Relaxed crystal structures

In2Si2O7 (C2/m), relaxed in PBE0:
{"group": "C2/m", "cell": {"a": 6.633, "b": 8.639, "c": 4.714, "beta": 102.94}, "sites": [["In", "4g", 0, 0.3083, 0], ["Si", "4i", 0.2199, 0, 0.409], ["O", "2c", 0, 0, 0.5], ["O", "4i", 0.39, 0, 0.7164], ["O", "8j", 0.2339, 0.1554, 0.2172]]}

Ca2As2O7 (C2/m), relaxed in PBE0:
{"group": "C2/m", "cell": {"a": 7.053, "b": 9.357, "c": 4.928, "beta": 101.64}, "sites": [["Ca", "4g", 0, 0.3079, 0], ["As", "4i", 0.2248, 0, 0.4082], ["O", "2c", 0, 0, 0.5], ["O", "4i", 0.3804, 0, 0.7108], ["O", "8j", 0.2323, 0.1483, 0.2232]]}

Y2Si2O7 (C2/m), relaxed in PBE0:
{"group": "C2/m", "cell": {"a": 6.864, "b": 8.997, "c": 4.736, "beta": 101.89}, "sites": [["Y", "4g", 0, 0.3073, 0], ["Si", "4i", 0.2177, 0, 0.4115], ["O", "2c", 0, 0, 0.5], ["O", "4i", 0.3801, 0, 0.7133], ["O", "8j", 0.2348, 0.1487, 0.2212]]}

Sc2Ti2O7 (C2/m), relaxed in PBE0:
{"group": "C2/m", "cell": {"a": 6.338, "b": 8.906, "c": 5.163, "beta": 100.4}, "sites": [["Sc", "4g", 0, 0.3131, 0], ["Ti", "4i", 0.2534, 0, 0.3933], ["O", "2c", 0, 0, 0.5], ["O", "4i", 0.4318, 0, 0.73], ["O", "8j", 0.2277, 0.1709, 0.1976]]}

Cd2As2O7 (C2/m), relaxed in PBE0:
{"group": "C2/m", "cell": {"a": 6.985, "b": 9.122, "c": 4.887, "beta": 102.04}, "sites": [["Cd", "4g", 0, 0.3056, 0], ["As", "4i", 0.2255, 0, 0.4081], ["O", "2c", 0, 0, 0.5], ["O", "4i", 0.3852, 0, 0.7135], ["O", "8j", 0.2331, 0.1527, 0.222]]}
